Relaxed structures: I41/amd Sn(100) on P63/mmc Ti2GaN(10-10)

4 cells of Sn(100) on 2 of Ti2GaN(10-10), with [010] along [1-210]; the film is strained by +3.9% and +2.6% in the plane and −4.3% along its normal. The learned potential PET-MAD placed the film on the substrate, for up to three pairs of terminations. DFT then relaxed up to 6 Å on each side of the interface, with the rest of the substrate held and the rest of the film rigid, and the same atoms of each slab alone.

The interface (Ga20N20Sn32Ti40), relaxed in r2SCAN+rVV10:
112
Lattice="5.9861 0 0 0 13.2433 0 0 0 38.4" pbc="T T F"
Ga 0.007 9.93 7.686
Ga 3 9.93 7.686
Ti 1.498 7.808 8.533
Ti 4.491 7.808 8.533
Ti 1.502 12.052 8.534
Ti 4.495 12.052 8.534
N 0.002 0.014 9.148
N 2.995 0.014 9.148
N 0.002 6.602 9.15
N 2.995 6.602 9.15
Ti 1.498 1.103 10.065
Ti 4.491 1.103 10.065
Ti 1.499 5.517 10.066
Ti 4.492 5.517 10.066
Ga 1.498 9.933 10.172
Ga 4.491 9.933 10.172
Ga 0.007 3.312 10.759
Ga 3 3.312 10.759
Ti 2.992 7.764 10.973
Ti 5.985 7.764 10.973
Ti 0.001 12.1 10.974
Ti 2.994 12.1 10.974
N 1.498 0.034 11.813
N 4.491 0.034 11.813
N 1.497 6.587 11.812
N 4.49 6.587 11.812
Ga 0.002 9.932 12.638
Ga 2.995 9.932 12.638
Ti 0 1.167 12.676
Ti 2.993 1.167 12.676
Ti 0 5.453 12.675
Ti 2.993 5.453 12.675
Ga 1.496 3.311 13.517
Ga 4.49 3.311 13.517
Ti 1.496 7.78 13.517
Ti 4.49 7.78 13.517
Ti 1.496 12.085 13.517
Ti 4.49 12.085 13.517
N 0 0 14.381
N 2.993 0 14.381
N 0 6.622 14.381
N 2.993 6.622 14.381
Ti 1.497 1.146 15.248
Ti 4.489 1.146 15.248
Ti 1.496 5.475 15.246
Ti 4.49 5.475 15.246
Ga 1.497 9.932 15.296
Ga 4.489 9.932 15.296
Ga 0 3.31 16.043
Ga 2.993 3.31 16.043
Ti 0 7.773 16.106
Ti 2.993 7.773 16.106
Ti 0 12.091 16.106
Ti 2.993 12.091 16.106
N 1.496 6.639 16.987
N 4.489 6.639 16.987
N 1.496 13.224 16.989
N 4.489 13.224 16.989
Ti 0 1.167 17.808
Ti 2.993 1.168 17.808
Ti 0 5.452 17.805
Ti 2.993 5.453 17.805
Ga 0 9.933 17.93
Ga 2.993 9.931 17.93
Ga 1.496 3.31 18.573
Ga 4.49 3.31 18.573
Ti 1.496 7.756 18.744
Ti 4.489 7.756 18.744
Ti 1.497 12.108 18.745
Ti 4.489 12.108 18.745
N 0 0.037 19.51
N 2.993 0.044 19.507
N 0 6.572 19.503
N 2.993 6.579 19.507
Ti 1.494 1.059 20.462
Ti 4.492 1.059 20.463
Ti 1.498 5.558 20.456
Ti 4.488 5.558 20.456
Ga 2.993 3.306 20.849
Ga 0 3.312 20.851
Sn 2.989 8.323 21.434
Sn 5.982 8.357 21.389
Sn 2.992 11.531 21.424
Sn 5.985 11.562 21.459
Sn 2.993 1.227 22.947
Sn 0 5.411 22.938
Sn 0 1.27 22.971
Sn 2.993 5.357 22.955
Sn 0.003 9.83 24.119
Sn 2.996 9.964 24.128
Sn 0.005 3.318 25.221
Sn 2.998 3.329 25.227
Sn 0 12.654 25.248
Sn 2.994 7.128 25.296
Sn 0.001 6.99 25.403
Sn 2.993 12.824 25.372
Sn 2.997 1.576 28.024
Sn 5.985 1.777 28.028
Sn 2.997 4.887 28.024
Sn 5.985 5.088 28.028
Sn 2.997 8.198 28.024
Sn 5.985 8.399 28.028
Sn 2.997 11.509 28.024
Sn 5.985 11.71 28.028
Sn 5.984 0.047 30.663
Sn 2.99 3.302 30.656
Sn 5.984 3.358 30.663
Sn 2.99 6.613 30.656
Sn 5.984 6.669 30.663
Sn 2.99 9.924 30.656
Sn 5.984 9.98 30.663
Sn 2.99 13.234 30.656

The strained slab of I41/amd Sn(100) alone (Sn32), relaxed in r2SCAN+rVV10:
32
Lattice="5.9861 0 0 0 13.2433 0 0 0 21.6" pbc="T T F"
Sn 5.981 1.569 6.844
Sn 2.988 1.817 6.82
Sn 2.988 4.848 6.848
Sn 5.981 5.161 6.826
Sn 5.983 8.193 6.845
Sn 2.99 8.439 6.82
Sn 2.99 11.471 6.849
Sn 5.983 11.781 6.826
Sn 2.988 0.033 9.384
Sn 5.98 3.36 9.384
Sn 2.988 6.655 9.383
Sn 5.982 9.982 9.386
Sn 5.981 0.038 9.511
Sn 2.987 3.314 9.511
Sn 5.981 6.66 9.512
Sn 2.989 9.935 9.511
Sn 2.99 1.587 12.23
Sn 5.979 1.788 12.235
Sn 2.99 4.898 12.23
Sn 5.979 5.099 12.235
Sn 2.99 8.209 12.23
Sn 5.979 8.41 12.235
Sn 2.99 11.52 12.23
Sn 5.979 11.72 12.235
Sn 2.983 0.002 14.862
Sn 5.977 0.058 14.869
Sn 2.983 3.313 14.862
Sn 5.977 3.369 14.869
Sn 2.983 6.623 14.862
Sn 5.977 6.68 14.869
Sn 2.983 9.934 14.862
Sn 5.977 9.991 14.869
